Relaxed point defects in Ba2HfTaO6 (P-3m1)

Each is one defect in a periodic cell, named by the atoms that it adds and removes. Nearby atoms may have rearranged, and its site needn't be the most stable one. Unless it was free, the lattice is the bulk crystal's, which may come from another functional.

One O vacancy (Ba18Hf9O53Ta9, net moment 2.1 μB), relaxed in r2SCAN:
89
Lattice="-8.771 -5.0639 0 8.771 -5.0639 0 0 0 14.3109" pbc="T T T"
Hf 0 -10.126 0.003
Hf -2.926 -5.063 -0.001
Hf 2.922 -5.064 0.003
O -1.46 -9.283 1.228
O -2.923 -6.757 1.213
Ba -0.001 -6.751 1.227
O 2.923 -6.751 1.216
Ba -5.847 -6.749 1.217
O -7.31 -4.22 1.216
O -4.397 -4.213 1.193
O -1.457 -4.219 1.213
O 1.462 -4.222 1.228
O 4.391 -4.221 1.214
Ba -2.926 -1.69 1.217
O 0.004 -1.692 1.214
Hf 2.922 -8.439 2.429
Hf -0.003 -3.373 2.43
Hf 5.843 -3.374 2.43
Ba 0 -10.117 3.616
O 1.444 -7.585 3.642
O -5.846 -5.096 3.639
Ba -2.927 -5.062 3.615
Ba 2.915 -5.069 3.616
O 5.841 -5.093 3.646
O -4.357 -2.517 3.639
O -1.485 -2.495 3.628
O 1.484 -2.512 3.646
O 4.342 -2.53 3.628
O -1.453 -7.57 3.658
O -0.018 -5.085 3.658
Ta 5.843 -6.752 4.844
Ta -5.85 -6.748 4.844
Ta -0.015 -6.743 4.862
Ba -2.924 -8.437 5.98
O -0.014 -8.423 5.995
O -7.292 -5.896 5.984
O -4.393 -5.925 5.965
O 1.44 -5.904 5.995
O 4.384 -5.929 5.984
Ba -5.846 -3.377 5.975
O -2.913 -3.361 5.965
Ba -0.003 -3.377 5.98
O 2.923 -3.372 5.984
O -1.465 -0.846 5.984
Ta -2.884 -5.087 7.119
Ta -8.769 -5.063 7.153
Ta 2.924 -5.066 7.153
O 1.465 -9.28 8.33
O -2.914 -6.778 8.326
O 2.922 -6.757 8.33
Ba -5.835 -6.745 8.328
Ba -0.005 -6.749 8.335
O -4.409 -4.206 8.334
O -1.434 -4.216 8.326
O 1.469 -4.205 8.343
O 4.395 -4.218 8.331
O 7.3 -4.233 8.343
Ba -2.923 -1.702 8.328
O 0.003 -1.698 8.331
Ta -5.842 -3.379 9.467
Ta 0.001 -3.371 9.47
Ta 5.844 -3.38 9.47
Ba 0 -10.125 10.7
O -1.49 -7.613 10.672
O 1.498 -7.617 10.685
Ba -2.924 -5.064 10.681
Ba 2.921 -5.065 10.7
O -5.847 -5.037 10.667
O 0 -5.031 10.672
O 5.845 -5.035 10.67
O -4.409 -2.546 10.667
O -1.436 -2.544 10.667
O 1.435 -2.544 10.67
O 4.409 -2.548 10.667
Hf -5.848 -6.75 11.886
Hf -0.001 -6.751 11.886
Hf -2.925 -1.688 11.886
Ba -2.924 -8.438 13.1
O -0.005 -8.437 13.097
O -7.309 -5.906 13.092
O -4.383 -5.912 13.089
O -1.46 -5.909 13.091
O 1.457 -5.906 13.097
O 4.384 -5.91 13.092
O 7.305 -5.907 13.096
Ba -5.847 -3.376 13.102
O -2.919 -3.376 13.089
Ba -0.002 -3.376 13.1
O 2.921 -3.373 13.096
